Relaxed structures from a DFT study of an adlayer of acac on Mo(111)

They can include metastable forms and reference structures, such as a clean host or a free molecule. Learned potentials proposed many of the starting structures, and made any amorphous part.

A slab (C25H35Mo108O10), relaxed in rev-vdW-DF2 with the first 54 atoms held:
178
Lattice="13.3588 0 0 -6.6794 11.5691 0 0 0 30" pbc="T T F"
Mo 0 2.571 6
Mo 4.453 2.571 6
Mo 8.906 2.571 6
Mo -2.226 6.427 6
Mo 2.227 6.427 6
Mo 6.679 6.427 6
Mo -4.453 10.284 6
Mo 0 10.284 6
Mo 4.453 10.284 6
Mo 2.227 1.286 6.909
Mo 6.679 1.286 6.909
Mo 11.132 1.286 6.909
Mo 0 5.142 6.909
Mo 4.453 5.142 6.909
Mo 8.906 5.142 6.909
Mo -2.226 8.998 6.909
Mo 2.226 8.998 6.909
Mo 6.679 8.998 6.909
Mo 0 0 7.818
Mo 4.453 0 7.818
Mo 8.906 0 7.818
Mo -2.227 3.856 7.818
Mo 2.226 3.856 7.818
Mo 6.679 3.856 7.818
Mo -4.453 7.713 7.818
Mo 0 7.713 7.818
Mo 4.453 7.713 7.818
Mo 0 2.571 8.727
Mo 4.453 2.571 8.727
Mo 8.906 2.571 8.727
Mo -2.226 6.427 8.727
Mo 2.227 6.427 8.727
Mo 6.679 6.427 8.727
Mo -4.453 10.284 8.727
Mo 0 10.284 8.727
Mo 4.453 10.284 8.727
Mo 2.227 1.286 9.636
Mo 6.679 1.286 9.636
Mo 11.132 1.286 9.636
Mo 0 5.142 9.636
Mo 4.453 5.142 9.636
Mo 8.906 5.142 9.636
Mo -2.226 8.998 9.636
Mo 2.226 8.998 9.636
Mo 6.679 8.998 9.636
Mo 0 0 10.545
Mo 4.453 0 10.545
Mo 8.906 0 10.545
Mo -2.227 3.856 10.545
Mo 2.226 3.856 10.545
Mo 6.679 3.856 10.545
Mo -4.453 7.713 10.545
Mo 0 7.713 10.545
Mo 4.453 7.713 10.545
Mo 0.001 2.574 11.466
Mo 4.448 2.562 11.469
Mo 8.901 2.568 11.471
Mo -2.229 6.423 11.462
Mo 2.232 6.434 11.459
Mo 6.679 6.421 11.467
Mo -4.458 10.278 11.468
Mo 0.004 10.29 11.47
Mo 4.461 10.284 11.466
Mo 6.695 8.982 12.35
Mo 2.222 1.261 12.36
Mo 6.674 1.265 12.378
Mo 11.139 1.293 12.359
Mo 0.019 5.145 12.369
Mo 4.455 5.124 12.372
Mo 8.884 5.119 12.354
Mo -2.224 9.011 12.352
Mo 2.236 9.002 12.386
Mo 0.017 0 13.329
Mo 8.913 0.045 13.283
Mo 6.661 3.824 13.308
Mo 11.106 3.849 13.292
Mo 2.241 3.857 13.28
Mo -4.441 7.693 13.304
Mo -0.008 7.744 13.278
Mo 4.474 7.701 13.302
Mo -2.231 11.553 13.303
Mo -2.211 6.432 14.12
Mo 4.499 10.29 14.126
Mo 8.896 2.543 14.227
Mo -0.016 2.56 14.174
Mo 4.46 2.556 14.185
Mo 2.254 6.41 14.206
Mo 6.642 6.409 14.196
Mo -4.452 10.276 14.19
Mo -0.025 10.264 14.245
Mo -0.023 5.147 15.013
Mo 2.248 9.15 15.018
Mo 6.63 1.239 15.122
Mo 2.203 1.265 15.071
Mo 11.211 1.296 15.098
Mo 4.484 5.078 15.141
Mo 8.831 5.11 15.055
Mo -2.253 9.006 15.091
Mo 6.726 8.95 15.076
Mo -2.179 3.932 15.833
Mo 2.152 3.887 15.789
Mo -4.381 7.591 15.808
Mo 4.416 7.73 15.807
Mo 2.343 11.473 15.839
Mo 6.67 3.776 15.939
Mo -0.002 7.575 15.931
Mo -2.306 11.509 15.89
Mo -6.633 11.532 15.989
O 2.152 7.419 16.234
O 2.193 2.164 17.024
O -2.825 8.274 16.987
O 6.579 9.664 17.025
O 11.637 0.528 17.055
O 4.295 5.931 17.073
O 9.126 5.867 17.058
O 6.537 2.049 17.175
H 10.195 3.068 17.413
H -0.228 3.318 17.431
C 1.498 6.836 17.392
C 3.929 11.201 17.417
C 1.033 1.566 17.486
C 3.319 5.071 17.532
C -3.051 5.328 17.509
C 1.928 5.42 17.523
C -1.687 7.53 17.453
C 5.459 9.107 17.608
C -1.89 6.09 17.663
O -3.213 11.298 17.66
H 8.891 0.984 17.771
O 6.826 4.672 17.817
C 4.28 9.84 17.771
C 0.066 2.518 18.143
H 4.539 3.37 18.136
C 10.209 3.967 18.144
H 6.449 7.237 18.092
C 1.193 0.311 18.175
H -1.086 5.618 18.236
H 0.034 11.281 18.188
C 9.612 0.313 18.333
H 1.343 4.875 18.273
C -4.339 11.096 18.3
H 3.541 9.351 18.402
C 6.604 1.83 18.466
H -0.83 1.986 18.479
H 9.239 3.829 18.64
C 3.816 4.078 18.556
C 5.842 8.014 18.583
H 1.536 8.67 18.6
H -0.867 9.221 18.57
C 1.836 7.612 18.651
H -4.283 8.997 18.722
H 0.365 0.031 18.83
C -1.263 8.21 18.755
C 6.33 0.437 18.926
H 11.022 3.789 18.86
H 2.919 7.541 18.853
H 2.332 11.16 18.902
H 5.24 0.276 18.983
H 10.108 1.005 19.038
H 0.554 2.992 19.017
H 2.985 3.495 18.971
C 6.997 4.219 19.007
H 4.961 7.527 19.02
H -0.519 7.623 19.296
C -4.348 9.952 19.269
C 6.885 2.861 19.361
H 4.304 4.634 19.377
H -2.147 8.308 19.407
H 6.439 8.454 19.402
H 1.332 7.15 19.511
H 8.064 5.943 19.694
H 6.767 0.241 19.915
H -5.252 9.959 19.89
H -3.463 10.012 19.921
C 7.3 5.244 20.068
H 6.396 5.84 20.279
H 6.981 2.597 20.415
H 7.64 4.781 21.003

A slab (C25H35Mo108O10), relaxed in rev-vdW-DF2 with the first 54 atoms held:
178
Lattice="13.3588 0 0 -6.6794 11.5691 0 0 0 30" pbc="T T F"
Mo 0 2.571 6
Mo 4.453 2.571 6
Mo 8.906 2.571 6
Mo -2.226 6.427 6
Mo 2.227 6.427 6
Mo 6.679 6.427 6
Mo -4.453 10.284 6
Mo 0 10.284 6
Mo 4.453 10.284 6
Mo 2.227 1.286 6.909
Mo 6.679 1.286 6.909
Mo 11.132 1.286 6.909
Mo 0 5.142 6.909
Mo 4.453 5.142 6.909
Mo 8.906 5.142 6.909
Mo -2.226 8.998 6.909
Mo 2.226 8.998 6.909
Mo 6.679 8.998 6.909
Mo 0 0 7.818
Mo 4.453 0 7.818
Mo 8.906 0 7.818
Mo -2.227 3.856 7.818
Mo 2.226 3.856 7.818
Mo 6.679 3.856 7.818
Mo -4.453 7.713 7.818
Mo 0 7.713 7.818
Mo 4.453 7.713 7.818
Mo 0 2.571 8.727
Mo 4.453 2.571 8.727
Mo 8.906 2.571 8.727
Mo -2.226 6.427 8.727
Mo 2.227 6.427 8.727
Mo 6.679 6.427 8.727
Mo -4.453 10.284 8.727
Mo 0 10.284 8.727
Mo 4.453 10.284 8.727
Mo 2.227 1.286 9.636
Mo 6.679 1.286 9.636
Mo 11.132 1.286 9.636
Mo 0 5.142 9.636
Mo 4.453 5.142 9.636
Mo 8.906 5.142 9.636
Mo -2.226 8.998 9.636
Mo 2.226 8.998 9.636
Mo 6.679 8.998 9.636
Mo 0 0 10.545
Mo 4.453 0 10.545
Mo 8.906 0 10.545
Mo -2.227 3.856 10.545
Mo 2.226 3.856 10.545
Mo 6.679 3.856 10.545
Mo -4.453 7.713 10.545
Mo 0 7.713 10.545
Mo 4.453 7.713 10.545
Mo 0.001 2.574 11.466
Mo 4.448 2.561 11.469
Mo 8.901 2.567 11.471
Mo -2.229 6.423 11.462
Mo 2.232 6.434 11.459
Mo 6.679 6.42 11.467
Mo -4.458 10.278 11.468
Mo 0.004 10.289 11.47
Mo 4.461 10.284 11.466
Mo 6.695 8.982 12.35
Mo 2.222 1.261 12.361
Mo 6.674 1.264 12.378
Mo 11.139 1.293 12.359
Mo 0.019 5.145 12.369
Mo 4.454 5.123 12.372
Mo 8.884 5.118 12.354
Mo -2.224 9.011 12.352
Mo 2.236 9.002 12.386
Mo 0.018 0 13.328
Mo 8.913 0.045 13.283
Mo 6.661 3.823 13.308
Mo 11.107 3.848 13.292
Mo 2.241 3.856 13.281
Mo -4.441 7.692 13.304
Mo -0.008 7.743 13.278
Mo 4.474 7.701 13.302
Mo -2.231 11.552 13.303
Mo -2.211 6.431 14.12
Mo 4.499 10.289 14.126
Mo 8.896 2.542 14.226
Mo -0.016 2.559 14.174
Mo 4.46 2.555 14.185
Mo 2.254 6.41 14.206
Mo 6.642 6.408 14.196
Mo -4.452 10.275 14.19
Mo -0.025 10.263 14.245
Mo -0.023 5.146 15.013
Mo 2.248 9.15 15.018
Mo 6.63 1.237 15.122
Mo 2.203 1.264 15.072
Mo 11.211 1.295 15.098
Mo 4.484 5.077 15.141
Mo 8.83 5.109 15.055
Mo 6.727 8.95 15.075
Mo -2.253 9.005 15.091
Mo -2.18 3.933 15.833
Mo 2.153 3.886 15.789
Mo -4.383 7.59 15.808
Mo 4.415 7.73 15.808
Mo 2.344 11.471 15.84
Mo 6.67 3.775 15.939
Mo -0.003 7.576 15.93
Mo -2.306 11.507 15.89
Mo -6.633 11.531 15.988
O 2.152 7.418 16.233
O 2.194 2.162 17.025
O -2.825 8.271 16.987
O 6.579 9.664 17.023
O 11.638 0.528 17.055
O 4.294 5.93 17.073
O 9.121 5.866 17.058
O 6.536 2.047 17.176
H 10.192 3.065 17.409
H -0.229 3.315 17.429
C 1.497 6.836 17.391
C 3.931 11.202 17.418
C 1.034 1.564 17.486
C 3.317 5.07 17.532
C -3.057 5.326 17.509
C 1.926 5.42 17.521
C -1.689 7.524 17.451
C 5.457 9.104 17.605
C -1.895 6.085 17.663
O -3.213 11.297 17.66
H 8.878 0.971 17.765
O 6.824 4.671 17.817
C 4.279 9.84 17.77
C 0.066 2.517 18.142
H 4.537 3.371 18.142
C 10.202 3.963 18.14
H 6.454 7.24 18.097
C 1.193 0.309 18.175
H -1.091 5.611 18.234
H 0.032 11.278 18.191
C 9.612 0.313 18.33
H 1.341 4.877 18.273
C -4.339 11.094 18.301
H 3.54 9.352 18.401
C 6.602 1.828 18.468
H -0.829 1.985 18.48
H 9.229 3.822 18.631
C 3.812 4.08 18.559
C 1.837 7.612 18.649
C 5.842 8.015 18.584
H 1.537 8.671 18.598
H -0.861 9.212 18.568
H -4.281 8.996 18.723
H 0.365 0.029 18.829
C -1.262 8.204 18.753
C 6.329 0.435 18.929
H 11.011 3.784 18.86
H 2.92 7.541 18.85
H 2.342 11.163 18.911
H 5.239 0.275 18.987
H 10.104 1.021 19.021
H 0.556 2.992 19.014
H 2.98 3.498 18.973
C 6.994 4.218 19.007
H 4.961 7.524 19.017
H -0.521 7.613 19.295
C -4.348 9.951 19.27
C 6.881 2.86 19.361
H 4.297 4.638 19.38
H -2.146 8.308 19.404
H 6.432 8.459 19.406
H 1.334 7.151 19.511
H 8.066 5.938 19.693
H 6.766 0.241 19.918
H -5.253 9.956 19.889
H -3.464 10.011 19.923
C 7.298 5.244 20.067
H 6.397 5.843 20.275
H 6.976 2.597 20.415
H 7.635 4.781 21.003

A slab (C25H35Mo108O10), relaxed in rev-vdW-DF2 with the first 54 atoms held:
178
Lattice="13.3588 0 0 -6.6794 11.5691 0 0 0 30" pbc="T T F"
Mo 0 2.571 6
Mo 4.453 2.571 6
Mo 8.906 2.571 6
Mo -2.226 6.427 6
Mo 2.227 6.427 6
Mo 6.679 6.427 6
Mo -4.453 10.284 6
Mo 0 10.284 6
Mo 4.453 10.284 6
Mo 2.227 1.286 6.909
Mo 6.679 1.286 6.909
Mo 11.132 1.286 6.909
Mo 0 5.142 6.909
Mo 4.453 5.142 6.909
Mo 8.906 5.142 6.909
Mo -2.226 8.998 6.909
Mo 2.226 8.998 6.909
Mo 6.679 8.998 6.909
Mo 0 0 7.818
Mo 4.453 0 7.818
Mo 8.906 0 7.818
Mo -2.227 3.856 7.818
Mo 2.226 3.856 7.818
Mo 6.679 3.856 7.818
Mo -4.453 7.713 7.818
Mo 0 7.713 7.818
Mo 4.453 7.713 7.818
Mo 0 2.571 8.727
Mo 4.453 2.571 8.727
Mo 8.906 2.571 8.727
Mo -2.226 6.427 8.727
Mo 2.227 6.427 8.727
Mo 6.679 6.427 8.727
Mo -4.453 10.284 8.727
Mo 0 10.284 8.727
Mo 4.453 10.284 8.727
Mo 2.227 1.286 9.636
Mo 6.679 1.286 9.636
Mo 11.132 1.286 9.636
Mo 0 5.142 9.636
Mo 4.453 5.142 9.636
Mo 8.906 5.142 9.636
Mo -2.226 8.998 9.636
Mo 2.226 8.998 9.636
Mo 6.679 8.998 9.636
Mo 0 0 10.545
Mo 4.453 0 10.545
Mo 8.906 0 10.545
Mo -2.227 3.856 10.545
Mo 2.226 3.856 10.545
Mo 6.679 3.856 10.545
Mo -4.453 7.713 10.545
Mo 0 7.713 10.545
Mo 4.453 7.713 10.545
Mo 0.002 2.572 11.464
Mo 4.45 2.564 11.467
Mo 8.901 2.567 11.47
Mo -2.226 6.425 11.465
Mo 2.227 6.436 11.465
Mo 6.677 6.421 11.467
Mo -4.459 10.278 11.465
Mo 0.005 10.287 11.473
Mo 4.458 10.284 11.468
Mo -2.222 9.011 12.347
Mo 6.689 8.98 12.347
Mo 2.223 1.263 12.357
Mo 6.676 1.266 12.38
Mo 11.138 1.291 12.359
Mo 0.018 5.144 12.376
Mo 4.452 5.125 12.374
Mo 8.886 5.119 12.357
Mo 2.233 9 12.389
Mo 8.911 0.046 13.286
Mo 6.664 3.827 13.307
Mo 11.109 3.847 13.28
Mo 2.241 3.855 13.28
Mo -0.009 7.747 13.3
Mo 4.466 7.697 13.305
Mo 8.915 7.691 13.296
Mo -6.662 11.567 13.327
Mo -2.23 11.557 13.298
Mo -2.204 6.433 14.127
Mo 4.492 10.29 14.129
Mo 8.904 2.542 14.229
Mo -0.015 2.552 14.172
Mo 4.464 2.556 14.184
Mo 2.231 6.407 14.221
Mo 6.645 6.41 14.195
Mo -4.463 10.284 14.174
Mo -0.027 10.27 14.247
Mo -0.031 5.132 15.022
Mo 2.243 9.148 15.023
Mo 6.633 1.248 15.128
Mo 2.207 1.259 15.068
Mo 11.216 1.288 15.098
Mo 4.481 5.078 15.143
Mo 8.842 5.113 15.058
Mo -2.267 9.02 15.066
Mo 6.718 8.95 15.068
Mo -2.187 3.931 15.83
Mo 2.164 3.873 15.787
Mo 8.962 7.602 15.789
Mo 4.404 7.731 15.811
Mo 2.344 11.47 15.843
Mo 6.686 3.794 15.931
Mo -2.3 11.519 15.885
Mo -0.032 7.58 15.971
Mo -6.627 11.525 15.984
O 2.175 7.419 16.256
O 2.218 2.144 17.023
O 9.251 5.907 17.024
O -2.924 8.417 17.004
O 6.59 9.662 17.022
O 11.644 0.513 17.051
O 4.308 5.929 17.073
O 6.564 2.091 17.186
H -0.2 3.286 17.434
C -2.852 5.418 17.416
C 1.518 6.81 17.391
C 3.935 11.188 17.415
C 1.063 1.535 17.488
C 3.339 5.049 17.516
C 1.94 5.388 17.501
C -1.799 7.752 17.477
H 10.383 3.175 17.589
C 5.471 9.099 17.603
C -1.813 6.359 17.732
H -0.092 9.136 17.666
O -3.167 11.302 17.677
H 8.906 0.98 17.771
O 6.906 4.731 17.783
C 4.287 9.825 17.767
C 0.096 2.488 18.146
H 4.6 3.391 18.148
H 6.462 7.231 18.084
C 1.238 0.289 18.195
C 10.424 4.144 18.218
C 9.626 0.307 18.333
H 1.362 4.846 18.26
C -0.928 8.686 18.275
C -4.284 11.094 18.335
H 0.065 11.351 18.257
H -0.995 5.983 18.352
H 3.555 9.33 18.402
C 6.664 1.902 18.48
H -0.801 1.96 18.485
C 3.848 4.077 18.554
C 5.864 8.012 18.578
H 1.691 8.614 18.642
H -1.541 9.552 18.556
C 1.865 7.531 18.685
H 0.41 0.007 18.849
H 9.478 4.07 18.776
H -4.231 9.001 18.807
H -2.085 4.026 18.904
H 2.922 7.345 18.946
H 2.347 11.161 18.911
H 5.272 0.39 19.024
C 6.366 0.528 18.975
H 10.13 1.003 19.028
H 0.589 2.962 19.017
H 3.029 3.47 18.959
C 7.103 4.294 18.974
H 4.987 7.531 19.031
H -0.502 8.218 19.168
C 6.987 2.942 19.348
C -4.264 9.97 19.332
H 4.309 4.651 19.379
H 6.473 8.459 19.385
H 1.259 7.117 19.506
H 8.13 6.064 19.608
H 6.791 0.351 19.972
C 7.421 5.331 20.02
H -5.143 9.999 19.987
H -3.355 10.033 19.952
H 6.503 5.879 20.29
H 7.105 2.693 20.403
H 7.835 4.879 20.931

A slab (C30H42Mo108O12), relaxed in rev-vdW-DF2 with the first 54 atoms held:
192
Lattice="13.3588 0 0 -6.6794 11.5691 0 0 0 30" pbc="T T F"
Mo 0 2.571 6
Mo 4.453 2.571 6
Mo 8.906 2.571 6
Mo -2.226 6.427 6
Mo 2.227 6.427 6
Mo 6.679 6.427 6
Mo -4.453 10.284 6
Mo 0 10.284 6
Mo 4.453 10.284 6
Mo 2.227 1.286 6.909
Mo 6.679 1.286 6.909
Mo 11.132 1.286 6.909
Mo 0 5.142 6.909
Mo 4.453 5.142 6.909
Mo 8.906 5.142 6.909
Mo -2.226 8.998 6.909
Mo 2.226 8.998 6.909
Mo 6.679 8.998 6.909
Mo 0 0 7.818
Mo 4.453 0 7.818
Mo 8.906 0 7.818
Mo -2.227 3.856 7.818
Mo 2.226 3.856 7.818
Mo 6.679 3.856 7.818
Mo -4.453 7.713 7.818
Mo 0 7.713 7.818
Mo 4.453 7.713 7.818
Mo 0 2.571 8.727
Mo 4.453 2.571 8.727
Mo 8.906 2.571 8.727
Mo -2.226 6.427 8.727
Mo 2.227 6.427 8.727
Mo 6.679 6.427 8.727
Mo -4.453 10.284 8.727
Mo 0 10.284 8.727
Mo 4.453 10.284 8.727
Mo 2.227 1.286 9.636
Mo 6.679 1.286 9.636
Mo 11.132 1.286 9.636
Mo 0 5.142 9.636
Mo 4.453 5.142 9.636
Mo 8.906 5.142 9.636
Mo -2.226 8.998 9.636
Mo 2.226 8.998 9.636
Mo 6.679 8.998 9.636
Mo 0 0 10.545
Mo 4.453 0 10.545
Mo 8.906 0 10.545
Mo -2.227 3.856 10.545
Mo 2.226 3.856 10.545
Mo 6.679 3.856 10.545
Mo -4.453 7.713 10.545
Mo 0 7.713 10.545
Mo 4.453 7.713 10.545
Mo 0.004 2.564 11.463
Mo 4.459 2.576 11.47
Mo 8.907 2.576 11.469
Mo -2.228 6.423 11.453
Mo 2.231 6.435 11.465
Mo 6.667 6.432 11.476
Mo -4.454 10.284 11.471
Mo 0.004 10.288 11.467
Mo 4.455 10.287 11.476
Mo 0.023 5.136 12.336
Mo 2.245 1.286 12.362
Mo 6.672 1.297 12.373
Mo 11.153 1.285 12.375
Mo 8.886 5.14 12.352
Mo 4.435 5.163 12.38
Mo -2.227 8.993 12.36
Mo 2.247 9.003 12.383
Mo 6.683 9.013 12.367
Mo 0.021 0.002 13.309
Mo 4.446 0.007 13.295
Mo 8.923 0.014 13.303
Mo -2.212 3.849 13.288
Mo 2.238 3.857 13.269
Mo 6.659 3.873 13.313
Mo 0.021 7.705 13.275
Mo 4.447 7.727 13.322
Mo 8.879 7.708 13.287
Mo -2.231 6.407 14.099
Mo 0.01 10.304 14.136
Mo 0.055 2.547 14.189
Mo 4.433 2.551 14.215
Mo 8.901 2.592 14.175
Mo 2.211 6.429 14.219
Mo 6.681 6.462 14.199
Mo -4.469 10.298 14.216
Mo 4.456 10.274 14.215
Mo 0.029 5.111 15.039
Mo -2.246 8.946 14.991
Mo 2.274 1.292 15.129
Mo 6.649 1.272 15.07
Mo 11.199 1.304 15.085
Mo 8.9 5.111 15.07
Mo 4.392 5.175 15.109
Mo 2.235 9.033 15.12
Mo 6.687 9.031 15.112
Mo 8.932 0.145 15.813
Mo 6.65 3.908 15.776
Mo -2.184 3.983 15.788
Mo -4.333 7.694 15.842
Mo -0.087 7.739 15.777
Mo 0.028 0.046 15.928
Mo 2.231 3.88 15.885
Mo 4.438 7.739 15.946
Mo -2.129 11.438 15.854
O -0.663 4.835 17.032
O 9.872 5.105 16.971
O 1.068 9.09 17.027
O 1.541 0.841 17.133
O 10.281 1.161 17.08
O 5.136 4.554 17.123
O 6.046 8.443 17.066
O 7.496 0.818 17.201
C -0.673 6.138 17.486
C -3.266 6.456 17.455
C -1.837 6.919 17.484
O -1.751 10.397 17.612
O 2.365 4.049 17.858
O 3.714 7.341 17.916
O 5.848 11.289 17.85
H 1.431 6.32 18.044
H 3.309 9.847 17.969
C 10.107 1.922 18.134
H 3.551 2.043 18.138
H -1.179 2.511 18.055
H -1.736 7.823 18.094
H 8.533 8.255 18.073
H -5.42 9.919 18.136
C 1.164 9.643 18.208
C 7.64 1.524 18.308
C 6.419 8.431 18.32
C 1.783 0.903 18.418
C 5.239 4.646 18.435
H 6.919 5.899 18.437
H 5.609 2.166 18.475
H 7.347 4.191 18.525
C 0.425 6.423 18.476
H 3.797 0.357 18.559
C 7.795 8.923 18.575
C 11.282 2.686 18.665
H 11.067 3.764 18.679
C 2.506 10.107 18.673
C 3.178 1.236 18.781
C 8.86 2.025 18.763
C -1.288 10.015 18.766
H 2.502 11.194 18.828
C 6.622 4.941 18.895
H 0.313 7.425 18.905
C 12.905 0.043 19.042
C -3.647 6.409 18.951
C 6.394 1.721 19.102
C 2.846 4.168 19.063
H 8.657 6.176 19.115
C 4.246 7.516 19.079
C 0.063 9.803 19.062
C 4.186 4.462 19.327
H 0.319 5.692 19.295
C 5.554 7.982 19.308
C 0.803 0.589 19.354
H 6.025 0.739 19.437
H -3.044 5.624 19.449
H -3.421 7.356 19.459
H -3.302 9.859 19.521
H 8.036 8.937 19.645
H 11.503 2.393 19.705
H 8.832 2.616 19.681
H 2.729 9.675 19.657
H 3.299 1.489 19.841
H 0.975 3.455 19.84
C -2.279 9.915 19.909
H 10.975 0.231 19.974
H 6.559 2.358 19.98
H 6.711 5.018 19.988
H 2.4 6.899 20.014
H 0.311 9.856 20.13
C 1.906 3.901 20.212
H 5.076 10.236 20.212
C 5.266 11.319 20.165
C 3.385 7.278 20.301
H 5.911 8.01 20.34
H 1.054 0.731 20.406
H 4.463 4.508 20.382
H -2.077 9.034 20.535
H -2.22 10.803 20.563
H 1.656 4.829 20.752
H 2.362 3.221 20.949
H 3.251 8.215 20.867
H 3.864 6.566 20.988
H 12.335 0.093 21.132

A slab (C30H42Mo108O12), relaxed in rev-vdW-DF2 with the first 54 atoms held:
192
Lattice="13.3588 0 0 -6.6794 11.5691 0 0 0 30" pbc="T T F"
Mo 0 2.571 6
Mo 4.453 2.571 6
Mo 8.906 2.571 6
Mo -2.226 6.427 6
Mo 2.227 6.427 6
Mo 6.679 6.427 6
Mo -4.453 10.284 6
Mo 0 10.284 6
Mo 4.453 10.284 6
Mo 2.227 1.286 6.909
Mo 6.679 1.286 6.909
Mo 11.132 1.286 6.909
Mo 0 5.142 6.909
Mo 4.453 5.142 6.909
Mo 8.906 5.142 6.909
Mo -2.226 8.998 6.909
Mo 2.226 8.998 6.909
Mo 6.679 8.998 6.909
Mo 0 0 7.818
Mo 4.453 0 7.818
Mo 8.906 0 7.818
Mo -2.227 3.856 7.818
Mo 2.226 3.856 7.818
Mo 6.679 3.856 7.818
Mo -4.453 7.713 7.818
Mo 0 7.713 7.818
Mo 4.453 7.713 7.818
Mo 0 2.571 8.727
Mo 4.453 2.571 8.727
Mo 8.906 2.571 8.727
Mo -2.226 6.427 8.727
Mo 2.227 6.427 8.727
Mo 6.679 6.427 8.727
Mo -4.453 10.284 8.727
Mo 0 10.284 8.727
Mo 4.453 10.284 8.727
Mo 2.227 1.286 9.636
Mo 6.679 1.286 9.636
Mo 11.132 1.286 9.636
Mo 0 5.142 9.636
Mo 4.453 5.142 9.636
Mo 8.906 5.142 9.636
Mo -2.226 8.998 9.636
Mo 2.226 8.998 9.636
Mo 6.679 8.998 9.636
Mo 0 0 10.545
Mo 4.453 0 10.545
Mo 8.906 0 10.545
Mo -2.227 3.856 10.545
Mo 2.226 3.856 10.545
Mo 6.679 3.856 10.545
Mo -4.453 7.713 10.545
Mo 0 7.713 10.545
Mo 4.453 7.713 10.545
Mo 0.007 2.571 11.471
Mo 4.45 2.583 11.473
Mo 8.911 2.576 11.459
Mo -2.225 6.426 11.455
Mo 2.234 6.428 11.476
Mo 6.669 6.432 11.472
Mo -4.456 10.292 11.471
Mo -0.001 10.285 11.461
Mo 4.454 10.287 11.47
Mo 6.665 1.296 12.34
Mo 8.887 5.141 12.345
Mo 2.241 1.301 12.376
Mo 11.157 1.286 12.37
Mo 0.028 5.131 12.351
Mo 4.46 5.159 12.372
Mo -2.232 8.994 12.359
Mo 2.245 8.997 12.38
Mo 6.685 9.015 12.361
Mo 0.013 0.016 13.311
Mo 4.441 0.023 13.293
Mo 8.913 0.008 13.281
Mo -2.211 3.857 13.295
Mo 2.25 3.862 13.321
Mo 6.673 3.867 13.313
Mo 0.023 7.695 13.291
Mo 4.453 7.726 13.316
Mo 8.882 7.714 13.282
Mo 8.904 2.585 14.134
Mo -2.228 6.416 14.098
Mo -0.01 10.292 14.115
Mo 0.037 2.557 14.215
Mo 4.452 2.568 14.22
Mo 2.221 6.433 14.23
Mo 6.683 6.456 14.213
Mo -4.47 10.314 14.209
Mo 4.468 10.273 14.199
Mo 8.882 5.116 15.048
Mo -2.249 8.958 14.983
Mo 6.659 1.26 15.051
Mo 11.148 1.307 15.083
Mo 0.028 5.106 15.065
Mo 4.488 5.197 15.102
Mo 2.226 9.041 15.102
Mo 6.694 9.05 15.1
Mo 2.257 1.314 15.156
Mo 8.923 0.082 15.767
Mo -2.196 3.998 15.804
Mo -4.352 7.707 15.825
Mo -0.074 7.786 15.801
Mo -2.155 11.454 15.845
Mo 0 0.057 15.921
Mo 6.78 3.743 15.867
Mo 2.303 3.914 15.942
Mo 4.464 7.775 15.935
O 9.796 5.1 16.94
O 7.372 0.818 16.964
O 10.192 1.173 17.034
O -0.754 4.969 17.031
O 1.024 9.244 17.028
O 3.925 4.618 17.079
O 6.06 8.488 17.069
O 1.516 0.78 17.156
C -3.435 6.418 17.494
C 7.312 2.127 17.563
C -0.846 6.226 17.565
O -1.885 10.413 17.613
C -2.054 6.893 17.704
O 5.741 11.348 17.814
C 9.871 2.204 17.857
H -1.403 2.798 17.915
O 1.561 3.692 17.932
H 1.302 6.547 17.889
O 3.671 7.539 17.919
H 5.858 6.096 18.026
H 3.217 10.108 18.021
C 8.592 2.623 18.077
H 6.379 4.413 18.114
H -4.858 8.432 18.072
H -5.47 10.075 18.128
C 1.072 9.811 18.201
H 5.265 2.016 18.28
H 3.404 2.093 18.257
C 4.273 4.71 18.335
H -1.997 7.804 18.305
C 6.388 8.582 18.331
C 1.688 0.889 18.448
C 0.336 6.595 18.426
H 3.724 0.412 18.643
C 11.054 2.817 18.559
C 5.676 5.153 18.556
C 7.76 9.085 18.579
C 6.28 2.013 18.684
C 2.376 10.354 18.686
H 8.501 3.463 18.771
H 8.139 6.199 18.763
C -1.394 10.078 18.767
H 2.304 11.449 18.782
C 3.058 1.252 18.868
H 10.849 3.851 18.86
C 9.225 6.335 18.866
H 0.206 7.594 18.858
C 12.763 0.117 19.009
C 2.035 3.991 19.09
C 4.168 7.786 19.086
C -0.037 9.925 19.054
H 6.442 1.056 19.212
C 3.355 4.421 19.334
H 0.389 5.877 19.258
C 5.48 8.236 19.323
C 0.668 0.621 19.352
H 6.367 2.818 19.425
H 9.625 5.466 19.42
H 11.331 2.253 19.462
H -3.947 7.222 19.485
H 5.935 5.257 19.619
H 8.002 9.118 19.649
H -3.396 9.993 19.572
H 2.584 9.97 19.695
H 10.791 0.329 19.845
H 3.137 1.497 19.935
H 0.101 3.599 19.949
C -2.363 9.948 19.927
H 2.252 7.369 19.986
H 0.214 10.007 20.118
C 5.083 11.468 20.115
C 1.126 3.799 20.283
C 3.286 7.554 20.292
H 4.924 10.39 20.262
H 0.885 0.779 20.408
H 3.674 4.527 20.371
H 5.808 8.328 20.361
H -2.206 9.003 20.468
H -2.213 10.768 20.65
H 1.467 2.947 20.894
H 1.141 4.684 20.937
H 3.64 6.685 20.867
H 3.319 8.418 20.975
H 12.107 0.342 21.059
